Relaxed structures: amorphous SiO2/HfO2 with an oxide layer of 50% Ac and 50% Be

Each slab has the added oxide between SiO2 below and HfO2 above. Learned potentials melted, quenched and relaxed it. DFT then relaxed only its middle, for up to 12 steps.

A slab (Ac4Be4Hf24O106Si24), relaxed in r2SCAN:
162
Lattice="10.5 0 0 0 10.5 0 0 0 29" pbc="T T F"
O 7.549 8.555 5.366
O 9.002 6.321 5.547
O 10.416 8.448 5.503
O 5.518 10.246 5.71
O 6.22 2.295 5.898
Si 8.935 7.883 5.907
O 3.552 1.296 6.008
O 8.865 1.651 6.091
O 2.268 9.375 6.119
O 0.997 1.225 6.236
O 2.024 6.709 6.16
O 0.493 4.634 6.306
Si 5.123 1.172 6.388
O 8.237 4.099 6.357
Si 1.264 8.144 6.407
Si 6.49 9.203 6.445
Si 2.34 0.419 6.642
Si 7.66 2.62 6.61
Si 9.44 5.14 6.576
Si 1.809 5.321 7.026
Si 10.136 1.412 7.061
O 3.163 4.462 7.328
O 5.609 8.139 7.3
O 8.773 8.165 7.516
O 7.305 10.165 7.493
O 9.89 0.076 7.939
O 5.156 1.197 8.026
O 0.75 8.021 7.956
O 10.246 2.674 8.089
O 9.471 5.821 8.053
O 7.465 2.416 8.214
Si 8.641 9.618 8.218
O 2.434 0.303 8.252
O 1.423 5.681 8.579
O 5.323 3.706 8.726
Si 4.047 4.688 8.72
O 4.529 6.225 8.732
Si 0.167 6.698 8.752
Si 5.025 7.752 8.776
Si 6.013 2.256 8.923
O 3.753 8.69 9.193
Si 2.831 9.984 9.575
Si 0.198 2.503 9.743
O 8.504 9.262 9.77
O 6.125 8.062 9.899
O 1.766 2.43 10.06
O 10.264 7.161 10.243
O 3.527 4.571 10.27
O 6.175 1.771 10.412
O 9.952 3.81 10.449
O 1.459 9.609 10.398
O 10.142 1.119 10.516
O 3.619 0.473 10.58
Si 9.17 8.232 10.802
Be 2.881 1.864 10.941
Be 4.404 5.039 11.38
O 8.005 7.265 11.438
Si 6.342 7.518 11.392
Si 0.429 10.451 11.38
O 5.393 6.233 11.663
O 9.857 9.234 11.868
Si 9.527 3.847 12.03
Ac 5.567 0.519 12.158
O 8.192 2.966 12.23
O 3.577 2.182 12.314
O 6.222 8.591 12.574
O 1.122 0.495 12.713
O 0.468 3.612 12.799
O 4.052 4.639 12.921
O 9.004 5.131 12.99
Ac 1.664 5.875 13.215
Be 4.958 5.984 13.427
Si 4.139 3.087 13.531
O 5.735 2.691 13.691
Hf 7.452 3.76 13.944
O 3.851 7.008 13.925
O 6.358 5.495 13.989
Ac 8.095 7.171 14.08
O 0.12 7.485 14.154
Ac 1.019 2.09 14.475
O 8.694 2.118 14.54
Be 3.672 8.191 14.84
O 7.065 10.393 14.822
O 3.323 2.756 14.857
O 4.553 9.489 15.036
O 9.831 10.386 15.045
Si 8.439 0.736 15.254
O 1.771 4.821 15.26
Hf 0.291 8.733 15.605
Si 5.973 9.509 15.725
O 2.393 8.234 15.827
O 7.931 4.321 15.929
O 6.611 8.039 15.936
O 9.154 8.011 16.439
O 8.225 0.998 16.794
Hf 2.218 4.543 17.093
O 0.891 3.025 17.305
O 6.055 9.903 17.376
O 0.897 9.339 17.546
O 1.058 6.268 17.571
O 6.423 2.409 17.767
Hf 7.544 4.216 17.774
O 3.652 6.114 17.8
Hf 2.375 7.803 17.807
Hf 7.653 8.192 17.779
O 6.83 6.223 17.877
O 3.696 3.521 18.022
Si 7.634 1.159 18.303
O 9.246 4.725 18.683
O 8.425 10.121 18.687
O 8.625 2.359 18.843
O 3.928 8.267 18.978
Hf 4.919 2.603 19.111
Hf 0.06 2.833 19.066
Hf 5.215 6.356 19.073
O 9.176 7.752 19.095
O 3.889 0.884 19.197
Hf 10.424 6.196 19.217
Hf 10.327 9.621 19.19
Hf 5.053 9.866 19.216
O 6.528 0.901 19.631
O 0.692 0.956 19.587
O 6.032 4.472 19.562
O 6.378 8.065 19.595
O 1.171 4.49 19.679
O 1.208 7.955 19.664
O 5.17 2.733 21.302
O 10.422 2.736 21.293
O 5.171 6.23 21.302
O 10.422 6.229 21.292
O 5.175 9.73 21.3
O 10.425 9.728 21.292
O 2.45 2.725 21.494
O 7.697 2.729 21.497
O 2.45 6.224 21.496
O 7.699 6.228 21.498
O 2.452 9.725 21.491
O 7.699 9.727 21.493
Hf 1.34 0.974 21.776
Hf 6.587 0.977 21.786
Hf 1.336 4.475 21.779
Hf 6.585 4.479 21.787
Hf 1.339 7.974 21.777
Hf 6.588 7.978 21.785
Hf 3.92 2.724 22.886
Hf 9.174 2.728 22.88
Hf 3.922 6.224 22.886
Hf 9.175 6.226 22.881
Hf 3.922 9.724 22.884
Hf 9.176 9.726 22.878
O 10.47 0.98 23.246
O 10.47 7.976 23.248
O 2.775 0.973 23.308
O 5.218 0.978 23.258
O 8.03 0.977 23.307
O 2.774 4.472 23.309
O 5.215 4.479 23.261
O 8.028 4.478 23.311
O 10.468 4.48 23.253
O 2.775 7.976 23.308
O 5.217 7.977 23.257
O 8.029 7.979 23.308

A slab (Ac4Be4Hf24O106Si24), relaxed in r2SCAN:
162
Lattice="10.5 0 0 0 10.5 0 0 0 29" pbc="T T F"
O 5.884 4.93 5.404
O 6.747 2.186 5.491
O 7.482 9.965 5.557
O 4.007 6.961 5.689
O 6.456 7.503 5.702
O 4.28 2.982 5.853
O 2.08 8.963 5.897
O 2.395 1.121 5.973
O 1.597 6.34 6.026
Si 5.82 3.424 6.06
O 1.711 3.65 6.057
Si 5.43 6.338 6.132
Si 7.099 0.85 6.357
Si 2.645 7.499 6.378
O 8.898 7.745 6.415
Si 7.484 8.54 6.369
Si 2.865 2.581 6.494
O 9.919 5.189 6.476
Si 1.023 4.974 6.668
Si 1.762 10.338 6.727
O 0.201 0.15 7.057
O 5.765 0.5 7.257
Si 9.241 6.435 7.305
O 8.332 1.097 7.377
O 6.34 3.605 7.601
O 5.428 6.012 7.747
O 7.07 8.876 7.917
O 7.943 5.783 7.997
O 2.886 7.628 7.983
O 3.097 2.569 8.093
Si 9.657 0.679 8.187
O 2.472 10.2 8.171
O 1.308 4.886 8.27
Si 6.574 5.019 8.384
O 10.321 6.966 8.427
Si 6.027 9.979 8.507
Si 3.154 8.936 8.905
O 10.076 2.051 8.982
O 4.735 9.194 9.035
Si 0.409 5.696 9.345
O 9.924 9.969 9.307
Si 3.465 2.833 9.631
O 5.081 2.522 9.684
O 9.776 4.633 9.835
O 6.463 0.207 9.919
O 6.402 4.702 9.976
O 2.086 8.915 10.141
Si 9.638 3.049 10.176
O 8.024 2.761 10.265
O 2.431 1.869 10.378
Si 6.444 3.106 10.412
O 3.304 4.263 10.381
O 3.933 6.811 10.399
Si 0.544 9.443 10.442
O 1.357 6.057 10.565
Si 2.901 5.741 10.909
O 7.939 7.811 11.145
O 10.486 8.199 11.299
O 0.679 0.201 11.44
Si 5.819 0.64 11.419
O 0.126 2.712 11.444
Ac 5.699 7.878 11.506
O 4.282 0.296 11.613
Si 1.392 1.636 11.594
O 6.164 2.251 11.81
Si 9.127 8.055 12.182
O 6.635 10.172 12.431
O 2.868 5.787 12.603
Be 8.066 0.031 12.887
Be 3.66 0.919 12.93
O 2.23 1.579 12.969
O 9.077 9.43 13.073
O 7.272 4.877 13.332
O 9.187 6.807 13.25
O 8.265 1.335 13.593
O 3.958 8.07 13.56
Si 2.863 6.967 13.671
O 6.632 7.396 13.74
Si 7.799 6.268 13.946
O 4.682 0.912 14.117
Ac 6.72 2.91 14.409
O 1.888 6.907 14.896
Ac 9.996 0.631 15.049
Ac 5.883 9.227 15.117
Be 4.014 1.233 15.443
O 8.009 6.14 15.564
O 3.546 2.61 15.795
O 1.567 9.516 15.774
O 8.575 2.752 15.922
Be 1.409 8.016 15.867
O 8.166 9.699 15.891
O 4.234 0.152 16.548
O 1.317 7.682 17.41
O 3.869 7.885 17.414
O 6.57 8.071 17.436
O 9.501 0.822 17.498
Hf 2.847 2.948 17.536
O 6.712 4.326 17.456
O 1.512 4.514 17.533
O 4.042 4.717 17.529
Hf 7.799 6.211 17.495
Hf 2.738 9.734 17.463
O 6.883 1.008 17.644
O 1.785 1.114 17.581
Hf 8.144 2.747 17.808
Hf 8.149 9.7 17.875
Hf 2.804 6.224 17.99
O 9.161 4.881 18.148
O 9.08 7.72 18.054
O 4.336 2.558 18.857
Hf 0.317 0.975 19.033
Hf 5.446 4.462 19.024
Hf 5.309 8.03 19.027
Hf 5.515 0.939 19.095
Hf 0.285 4.331 19.119
Hf 0.221 8.094 19.107
O 4.274 9.834 19.074
O 9.618 2.641 19.225
O 6.726 6.206 19.398
O 1.61 9.639 19.359
O 9.611 9.777 19.391
O 1.609 2.757 19.548
O 1.312 6.227 19.54
O 4.154 6.303 19.462
O 6.793 9.672 19.541
O 6.775 2.777 19.576
O 0.39 0.982 21.186
O 5.641 0.98 21.188
O 0.386 4.47 21.196
O 5.637 4.469 21.19
O 0.388 7.968 21.186
O 5.639 7.97 21.184
O 2.914 0.973 21.377
O 8.165 0.976 21.384
O 2.911 4.469 21.39
O 8.162 4.473 21.393
O 2.91 7.966 21.375
O 8.162 7.974 21.381
Hf 1.795 2.72 21.676
Hf 7.046 2.724 21.678
Hf 1.794 6.217 21.675
Hf 7.047 6.222 21.673
Hf 1.799 9.72 21.663
Hf 7.049 9.724 21.671
Hf 4.38 0.969 22.767
Hf 9.634 0.973 22.771
Hf 4.382 4.467 22.773
Hf 9.63 4.472 22.779
Hf 4.379 7.967 22.763
Hf 9.631 7.973 22.768
O 0.422 2.719 23.15
O 5.67 2.721 23.147
O 0.421 6.224 23.147
O 5.67 6.221 23.14
O 0.422 9.724 23.13
O 5.67 9.721 23.135
O 3.231 2.715 23.202
O 8.483 2.722 23.207
O 3.232 6.222 23.199
O 8.481 6.228 23.201
O 3.232 9.717 23.188
O 8.483 9.723 23.199

A slab (Ac4Be4Hf24O106Si24), relaxed in r2SCAN:
162
Lattice="10.5 0 0 0 10.5 0 0 0 29" pbc="T T F"
O 0.84 8.941 5.352
O 9.098 7.178 5.595
O 3.725 9.862 5.615
O 5.346 7.885 5.671
O 6.382 10.398 5.806
O 1.665 0.791 5.919
O 8.989 4.465 5.857
O 8.192 1.866 6.012
O 4.191 5.452 6.048
O 2.261 3.598 6.084
O 6.791 5.821 6.072
Si 9.937 8.491 6.131
Si 2.143 9.735 6.057
Si 5.168 9.394 6.239
O 8.937 9.77 6.221
Si 8.383 5.905 6.341
Si 7.77 0.373 6.52
Si 5.375 6.476 6.47
Si 1.586 2.216 6.681
Si 9.028 3.075 6.709
O 0.037 2.566 6.887
Si 2.922 4.879 6.875
O 1.899 6.135 7.114
O 2.336 8.826 7.418
O 10.449 7.977 7.586
Si 1.474 7.513 7.894
O 5.347 9.317 7.868
O 8.534 5.994 7.967
O 7.542 0.557 8.116
O 2.355 1.893 8.068
O 5.153 6.781 8.067
O 8.458 3.424 8.207
O 3.437 4.273 8.306
Si 5.214 8.133 8.982
Si 2.932 2.97 9.121
Si 8.52 4.809 9.077
O 1.505 7.276 9.496
Si 7.37 10.229 9.541
O 6.62 8.741 9.683
O 3.993 2.085 10.017
O 9.853 4.707 9.973
O 7.304 5.108 10.112
O 4.115 7.864 10.087
O 8.859 10.119 10.112
O 1.971 3.636 10.228
O 6.603 0.742 10.58
O 3.321 10.12 10.907
Si 0.998 7.432 11.026
O 0.663 0.46 11.233
O 10.256 8.394 11.248
Si 3.653 1.142 11.29
Si 3.631 8.616 11.425
Si 9.886 9.986 11.35
Si 10.099 4.837 11.565
Si 7.231 5.464 11.708
O 0.652 6.032 11.732
Si 2.01 3.53 11.839
O 6.763 6.982 11.941
O 2.235 7.985 11.942
O 2.487 1.948 12.135
Si 6.402 0.595 12.179
O 0.369 3.509 12.176
O 8.722 5.153 12.325
O 4.808 0.928 12.406
O 6.257 4.393 12.413
O 2.808 4.582 12.675
O 4.623 8.373 12.652
O 6.803 9.629 12.668
O 9.409 10.455 12.833
Si 6.235 8.12 13.023
O 7 1.843 13.065
Hf 0.544 1.193 13.181
Si 6.195 3.263 13.561
O 4.694 3.143 14.05
O 1.417 10.418 14.379
O 9.663 2.1 14.459
O 1.716 2.604 14.506
O 6.544 7.668 14.484
Be 8.088 1.974 14.708
Hf 3.084 4.489 14.733
O 7.221 3.428 14.796
Ac 2.157 8.023 14.857
O 3.808 6.236 15.047
Ac 3.663 1.075 15.24
O 1.131 5.096 15.372
O 10.185 7.888 15.371
O 4.004 9.253 15.592
Hf 0.248 3.289 15.706
O 7.809 0.971 15.781
Be 7.544 4.318 16.01
O 9.086 4.442 15.985
O 3.555 3.473 16.406
Hf 9.845 6.285 16.407
Ac 9.854 10.128 16.377
Ac 5.454 7.499 16.631
O 6.513 4.864 17.02
Be 7.238 0.976 17.196
O 5.767 1.869 17.418
O 0.372 2.314 17.443
O 8.215 6.642 17.404
O 1.365 8.902 17.436
O 6.702 9.73 17.47
O 3.019 0.87 17.566
Hf 4.949 3.853 17.85
O 0.673 6.256 17.851
O 3.854 5.844 18.021
O 8.547 0.952 18.321
Hf 4.984 0.203 18.39
Be 0.485 7.867 18.371
O 9.57 8.665 18.526
O 4.137 8.86 18.453
O 8.869 4.062 18.972
Hf 7.539 5.528 19.005
Hf 2.368 2.064 19.115
Hf 2.251 5.548 19.083
Hf 2.398 9.448 19.092
Hf 9.7 2.344 19.186
O 3.475 3.701 19.214
Hf 7.763 9.23 19.154
O 6.125 4.237 19.534
O 6.764 7.489 19.499
O 0.878 0.674 19.599
O 1.009 3.779 19.596
O 1.494 7.582 19.64
O 6.409 0.269 19.727
O 3.625 0.584 19.848
O 7.633 2.253 21.249
O 7.636 5.739 21.248
O 7.63 9.241 21.248
O 2.384 2.242 21.257
O 2.386 5.747 21.256
O 2.382 9.244 21.256
O 5.106 2.246 21.443
O 10.359 2.246 21.443
O 5.109 5.744 21.441
O 10.361 5.747 21.448
O 5.105 9.246 21.444
O 10.356 9.246 21.443
Hf 0.976 0.495 21.739
Hf 6.222 0.496 21.732
Hf 0.978 3.995 21.739
Hf 6.229 3.995 21.734
Hf 0.977 7.496 21.741
Hf 6.225 7.495 21.731
Hf 3.644 2.244 22.839
Hf 8.891 2.245 22.833
Hf 3.646 5.743 22.837
Hf 8.89 5.743 22.835
Hf 3.64 9.243 22.84
Hf 8.889 9.243 22.832
O 2.349 0.494 23.211
O 7.599 0.496 23.197
O 2.355 3.997 23.209
O 7.602 3.997 23.21
O 2.352 7.497 23.212
O 7.6 7.492 23.201
O 4.792 0.495 23.264
O 10.039 0.495 23.261
O 4.796 3.994 23.262
O 10.043 3.993 23.263
O 4.795 7.494 23.26
O 10.041 7.496 23.264

A slab (Ac4Be4Hf24O106Si24), relaxed in r2SCAN:
162
Lattice="10.5 0 0 0 10.5 0 0 0 29" pbc="T T F"
O 9.739 0.756 5.362
O 1.187 9.284 5.492
O 9.006 8.667 5.69
O 8.738 3.546 5.789
O 8.251 6.157 5.774
Si 10.173 9.781 5.948
O 2.245 6.961 6.149
O 3.973 8.956 6.091
O 6.047 0.08 6.207
Si 9.345 2.083 6.273
O 5.645 2.652 6.299
O 3.972 4.904 6.298
O 6.487 8.022 6.36
Si 2.411 8.58 6.364
Si 8.047 7.609 6.487
Si 8.325 4.835 6.711
O 3.032 2.526 6.817
Si 5.438 9.182 6.767
O 0.265 2.458 6.939
Si 4.377 3.445 6.93
Si 6.451 1.424 7.011
O 8.058 1.578 7.133
Si 2.793 5.747 7.077
O 1.712 4.614 7.549
Si 1.647 2.975 7.571
O 6.914 4.845 7.558
O 10.213 9.863 7.569
O 9.506 5.06 7.823
O 2.159 9.079 7.9
O 8.411 7.379 8.096
O 3.34 6.514 8.39
O 5.422 9.258 8.41
O 5.941 1.275 8.544
O 4.755 3.789 8.491
O 0.404 7.352 8.493
Si 0.667 8.96 8.513
Si 9.608 6.411 8.722
Si 6.05 4.673 8.938
O 1.731 2.239 9.001
Si 5.674 10.459 9.447
O 5.502 5.979 9.693
O 7.227 3.916 9.907
Si 3.976 6.53 9.861
O 0.424 9.409 10.004
O 10.033 3.354 10.072
O 9.249 6.2 10.263
O 7.032 10.4 10.34
Si 0.958 2.608 10.4
O 4.459 10.464 10.525
O 4.007 7.973 10.562
Si 8.56 3.523 10.794
O 3.092 5.665 10.877
O 0.579 1.229 11.139
O 1.958 3.441 11.355
Si 3.787 9.306 11.444
Si 0.765 10.151 11.367
O 8.386 2.008 11.472
Si 7.162 0.931 11.571
O 5.872 1.875 11.725
Si 8.706 6.174 11.837
O 2.277 9.771 11.751
Si 2.987 4.516 12.013
O 8.764 4.509 12.068
O 7.186 6.58 12.105
O 4.613 4.082 12.159
O 10.292 9.697 12.553
O 9.711 7.014 12.745
O 7.425 0.093 12.896
Si 5.13 2.717 12.869
O 4.278 8.993 12.965
O 3.796 1.91 13.244
Be 9.909 8.376 13.317
O 2.662 5.009 13.479
Ac 5.431 6.714 13.618
O 1.159 1.753 13.715
Ac 9.497 1.129 13.991
Be 3.14 9.166 14.095
O 6.074 2.912 14.195
Be 6.851 10.032 14.185
Si 2.617 1.571 14.275
O 6.635 8.597 14.544
O 2.371 8.036 14.723
O 2.943 0.048 14.814
O 9.716 8.781 14.846
O 7.364 0.364 15.385
O 2.694 2.351 15.709
O 4.747 5.919 15.829
Ac 2.425 4.91 15.905
O 0.351 6.185 15.898
Hf 6.645 2.165 15.982
O 7.455 6.476 15.984
Hf 8.001 8.322 15.986
Hf 0.941 8.044 16.073
O 8.783 2.405 16.176
O 5.001 1.243 16.708
Hf 2.817 0.644 16.908
O 1.185 9.99 16.997
Ac 9.117 5.035 17.104
O 6.721 3.759 17.372
O 9.704 8.272 17.447
Be 8.886 1.534 17.471
Hf 5.597 5.544 17.539
O 0.584 3.759 17.556
O 6.958 9.001 17.62
O 2.212 7.399 17.682
O 3.968 4.316 17.789
O 3.929 9.679 17.779
O 7.445 1.319 18.043
Hf 5.75 0.066 18.233
O 10.017 1.035 18.429
O 2.358 1.729 18.556
O 7.484 6.157 18.653
O 5.049 7.031 18.786
Hf 10.479 9.561 18.78
Hf 3.38 8.193 19.023
Hf 0.459 2.779 19.167
Hf 6.988 2.923 19.334
Hf 3.714 3.091 19.316
O 5.297 1.664 19.41
Hf 7.066 7.91 19.365
O 8.953 3.562 19.482
O 1.77 9.313 19.747
O 5.502 4.191 19.818
O 8.748 9.185 19.784
O 5.486 9.317 19.819
O 1.96 3.969 19.873
O 0.118 2.8 21.438
O 3.643 2.801 21.441
O 7.131 2.799 21.444
O 7.143 8.05 21.439
O 0.133 8.051 21.436
O 3.653 8.053 21.434
O 0.134 0.079 21.629
O 3.639 0.08 21.627
O 7.137 0.08 21.636
O 0.136 5.326 21.636
O 3.641 5.328 21.637
O 7.137 5.329 21.642
Hf 1.886 4.22 21.921
Hf 5.389 4.215 21.93
Hf 8.883 4.214 21.927
Hf 1.887 9.47 21.914
Hf 5.389 9.465 21.917
Hf 8.885 9.465 21.92
Hf 0.13 1.552 23.021
Hf 3.635 1.551 23.022
Hf 7.133 1.552 23.029
Hf 0.139 6.804 23.022
Hf 3.644 6.806 23.021
Hf 7.141 6.806 23.028
O 1.884 0.411 23.439
O 5.381 0.405 23.445
O 8.886 0.406 23.447
O 5.383 2.848 23.406
O 8.877 2.849 23.405
O 1.878 2.85 23.388
O 1.89 5.664 23.445
O 1.894 8.104 23.385
O 5.394 8.102 23.397
O 8.89 8.101 23.399
O 5.388 5.66 23.453
O 8.892 5.658 23.451

A slab (Ac4Be4Hf24O106Si24), relaxed in r2SCAN:
162
Lattice="10.5 0 0 0 10.5 0 0 0 29" pbc="T T F"
O 0.157 7.94 5.434
O 8.508 2.124 5.467
O 2.84 7.321 5.517
O 8 7.351 5.478
O 0.565 1.267 5.621
O 2.162 9.77 5.631
O 5.884 2.443 5.706
O 5.411 6.386 5.682
O 3.276 1.653 5.838
O 7.429 4.682 5.835
O 9.048 9.944 5.833
Si 1.643 8.293 6.014
Si 9.534 1 6.1
Si 7.337 3.072 6.14
Si 9.2 8.319 6.084
Si 1.981 0.748 6.247
Si 6.974 6.236 6.153
Si 3.934 6.487 6.376
O 3.195 5.057 6.601
Si 4.66 1.943 6.656
O 4.979 0.571 7.472
O 1.437 8.235 7.611
O 9.583 1.3 7.703
O 7.467 2.858 7.748
O 4.41 3.12 7.745
O 9.196 7.953 7.687
O 7.012 6.582 7.755
O 4.149 7.168 7.818
O 1.915 0.639 7.892
Si 3.121 4.091 7.889
O 1.792 3.168 8.021
O 7.395 0.229 8.318
Si 8.22 1.629 8.507
Si 5.835 0.018 8.725
Si 8.152 7.243 8.715
Si 1.863 1.843 8.984
O 8.899 5.866 9.163
Si 1.463 7.901 9.205
O 5.395 9.028 9.177
O 3.304 4.912 9.281
Si 4.46 7.702 9.263
O 0.935 6.408 9.583
O 3.001 8.152 9.845
O 3.224 1.86 9.872
O 0.634 1.837 9.992
O 8.558 2.123 9.99
O 7.878 8.113 10.034
O 0.571 8.932 10.04
O 5.574 0.944 10.072
O 5.344 3.669 10.219
Si 10.082 5.737 10.247
O 5.114 6.526 10.181
Si 4.451 5.039 10.426
Si 4.664 2.225 10.544
O 10.285 4.193 10.603
Si 9.935 2.6 10.801
O 9.543 6.636 11.506
Si 8.515 7.915 11.562
Si 0.547 9.259 11.652
O 1.407 0.047 11.942
O 3.97 4.941 11.954
O 9.443 9.215 11.962
O 4.401 2.114 12.14
Ac 3.646 10.047 12.229
O 9.676 2.229 12.307
O 1.413 8.077 12.465
O 7.332 7.779 12.592
Hf 4.345 3.785 13.504
O 6.016 10.044 13.457
Be 6.523 8.572 13.576
Ac 7.981 1.298 13.675
O 1.659 5.755 13.78
O 6.201 3.29 13.878
Si 1.857 7.383 13.889
O 3.47 7.715 14.027
O 2.994 0.571 14.231
Be 4.776 6.914 14.488
O 2.394 3.367 14.566
O 5.053 5.369 14.581
Be 6.505 4.564 14.734
O 9.34 10.116 14.716
O 5.965 7.844 14.839
Si 1.358 4.721 15.017
O 10.391 4.13 15.11
O 0.944 8.003 15.092
Si 2.543 1.773 15.199
O 7.747 4.911 15.514
Ac 5.127 10.111 15.797
Be 9.222 4.667 15.942
O 1.247 1.271 16.029
O 3.971 2.021 15.963
Hf 0.17 9.799 15.96
O 7.142 1.139 16.052
O 1.814 5.578 16.328
Ac 7.573 7.069 16.793
O 9.621 5.614 17.194
O 9.71 8.374 17.277
Hf 0.789 6.957 17.419
O 1.942 8.671 17.447
O 9.848 0.391 17.491
O 5.98 8.677 17.507
O 9.327 2.979 17.731
O 5.919 3.315 17.726
Hf 7.503 1.888 17.837
O 2.318 3.28 17.806
Hf 4.121 2.222 17.983
O 5.466 0.75 18.223
Hf 0.74 1.821 18.178
O 2.715 0.78 18.3
O 7.538 5.646 18.846
O 4.188 5.584 18.927
O 7.794 0.393 19.133
Hf 9.338 4.509 19.072
O 0.858 5.772 19.052
Hf 2.291 9.55 19.231
Hf 6.076 9.574 19.239
Hf 9.474 9.637 19.171
Hf 2.481 4.627 19.286
Hf 5.913 4.602 19.292
O 0.606 0.422 19.605
O 0.569 3.243 19.695
O 7.662 3.24 19.706
O 0.601 8.367 19.691
O 7.761 8.435 19.676
O 4.149 8.822 19.699
O 4.15 3.165 19.774
O 2.406 4.388 21.362
O 5.903 4.395 21.359
O 9.405 4.389 21.357
O 2.407 9.637 21.361
O 5.904 9.644 21.357
O 9.401 9.64 21.358
O 9.404 7.112 21.548
O 2.404 1.86 21.553
O 5.903 1.867 21.552
O 9.405 1.863 21.553
O 2.404 7.109 21.555
O 5.904 7.117 21.558
Hf 0.655 2.977 21.843
Hf 4.153 2.98 21.843
Hf 7.654 2.981 21.84
Hf 0.655 8.226 21.84
Hf 4.152 8.229 21.845
Hf 7.655 8.231 21.841
Hf 2.403 0.39 22.945
Hf 5.903 0.394 22.942
Hf 9.402 0.391 22.943
Hf 2.403 5.64 22.947
Hf 5.903 5.643 22.946
Hf 9.403 5.643 22.94
O 0.654 4.346 23.314
O 4.155 4.348 23.318
O 7.654 4.349 23.314
O 0.652 9.596 23.312
O 4.155 9.598 23.318
O 7.654 9.599 23.316
O 0.654 1.538 23.372
O 4.153 1.54 23.369
O 7.653 1.541 23.367
O 0.651 6.789 23.369
O 4.152 6.789 23.373
O 7.657 6.791 23.368

A slab (Ac4Be4Hf24O106Si24), relaxed in r2SCAN:
162
Lattice="10.5 0 0 0 10.5 0 0 0 29" pbc="T T F"
O 2.934 7.616 5.184
O 2.021 5.082 5.338
O 2.283 10.496 5.552
O 10.009 3.853 5.703
O 4.697 5.555 5.742
Si 3.159 6.142 5.868
O 1.854 2.555 5.957
O 7.084 4.106 5.958
Si 1.091 3.98 6.136
Si 2.674 8.983 6.066
O 6.705 0.15 6.316
Si 2.622 1.268 6.536
O 4.266 1.364 6.524
Si 8.585 3.684 6.549
O 9.384 10.019 6.513
Si 6.032 5.204 6.632
O 4.204 9.258 6.643
Si 5.177 0.056 6.923
O 8.49 2.088 6.893
O 6.965 6.523 6.886
O 1.292 8.655 6.897
Si 8.154 0.487 7.044
O 9.471 7.399 7.116
Si 10.236 8.835 7.309
O 2.877 6.383 7.455
O 1.141 4.42 7.702
O 8.774 4.814 7.73
Si 8.352 6.4 7.748
O 2.164 1.002 8.096
O 5.543 4.683 8.106
Si 2.068 5.465 8.518
O 5.476 10.496 8.486
O 8.065 0.122 8.622
O 3.638 3.055 8.784
O 10.206 9.215 8.889
O 0.962 6.44 9.223
Si 5.098 3.596 9.265
O 8.042 6.476 9.326
Si 2.627 1.904 9.396
Si 8.954 9.856 9.721
O 5.819 2.181 9.832
O 3.087 5.303 9.769
Si 5.118 0.611 9.932
O 3.559 0.914 10.247
O 1.555 2.619 10.336
O 7.883 8.797 10.305
O 5.34 4.606 10.551
Si 8.3 7.309 10.687
Si 0.735 6.462 10.826
Si 4.146 5.734 10.923
O 4.58 7.306 10.864
O 9.476 0.121 11.014
O 5.392 9.936 11.015
O 9.86 7.237 11.07
O 0.651 4.936 11.313
O 9.673 2.828 11.468
Si 0.701 3.333 11.553
O 1.855 7.245 11.677
Si 4.849 8.621 11.841
Ac 7.701 4.227 11.94
O 7.506 6.655 11.891
O 3.639 5.213 12.335
O 0.937 9.594 12.337
Si 9.901 10.105 12.512
Si 1.886 8.398 12.835
O 3.476 8.938 12.772
O 5.852 8.243 12.991
Be 9.894 2.391 13.138
O 1.01 2.985 13.109
O 8.976 8.947 13.179
O 9.889 0.874 13.476
O 5.918 4.742 13.624
O 8.795 3.288 13.796
Si 4.267 4.769 13.787
Hf 7.524 7.723 13.881
O 4.979 0.129 14.194
O 8.491 5.904 14.249
O 3.676 3.358 14.289
O 1.553 7.968 14.327
Be 4.131 9.387 14.378
Be 7.782 2.781 14.841
Be 7.022 5.296 14.785
O 7.356 1.347 14.878
O 3.785 5.841 14.868
Si 6.251 0.226 15.149
O 6.981 9.23 15.206
Hf 1.895 3.042 15.289
O 6.434 6.628 15.44
O 1.022 5.268 15.538
O 1.972 1.132 15.696
O 7.398 4.023 15.651
Hf 9.554 4.732 15.706
O 3.912 8.6 15.67
O 10.333 2.864 15.811
Ac 10.218 0.303 15.931
Hf 2.373 6.889 15.929
O 5.746 0.39 16.712
Hf 5.872 8.085 16.795
O 2.88 3.408 17.046
Ac 5.315 4.429 17
O 3.711 6.346 17.39
O 8.801 5.42 17.474
O 1.272 7.478 17.578
O 7.672 8.342 17.596
O 8.732 0.584 17.703
Ac 3.148 0.175 17.867
O 0.751 0.049 18.249
O 7.269 3.018 18.183
Hf 6.873 1.095 18.259
O 6.059 6.535 18.349
O 4.751 8.782 18.333
O 0.384 3.8 18.473
Hf 2.286 3.849 18.909
Hf 9 3.954 19.031
Hf 7.994 7.01 18.985
O 5.048 1.054 19.226
O 4.489 4.152 19.209
Hf 4.131 7.077 19.197
Hf 9.685 0.08 19.42
O 9.638 8.51 19.431
Hf 0.805 7.318 19.515
O 2.512 2.105 19.767
O 2.325 5.784 19.752
O 7.402 10.39 19.823
O 9.68 5.889 19.898
O 2.685 8.484 19.929
O 9.145 2.099 20.015
O 7.436 4.917 20.119
Hf 5.598 4.201 20.866
Hf 5.636 0.259 20.963
O 4.666 6.163 20.976
O 7.224 7.421 21.036
O 6.403 2.415 21.272
O 1.551 0.154 21.488
O 5.078 8.845 21.49
O 9.562 0.129 21.612
O 1.186 4.01 21.614
O 1.405 7.269 21.628
Hf 2.762 2.018 21.75
Hf 8.368 1.875 21.902
O 3.81 3.836 21.903
Hf 2.705 5.63 21.928
Hf 8.401 5.697 21.868
O 9.447 7.488 21.866
Hf 2.993 9.054 21.937
O 9.056 3.793 22.107
O 3.989 0.478 22.175
O 7.061 0.291 22.271
Hf 8.064 8.997 22.273
O 6.492 5.21 22.648
Hf 5.618 7.074 22.727
O 3.623 7.221 22.988
Hf 0.369 0.227 23.201
Hf 0.193 3.842 23.308
Hf 0.308 7.38 23.327
O 1.581 2.059 23.413
O 9.577 1.877 23.595
O 1.574 5.485 23.636
O 9.598 5.668 23.648
O 1.662 9.106 23.567
O 6.894 8.201 23.678
O 9.635 9.138 23.752
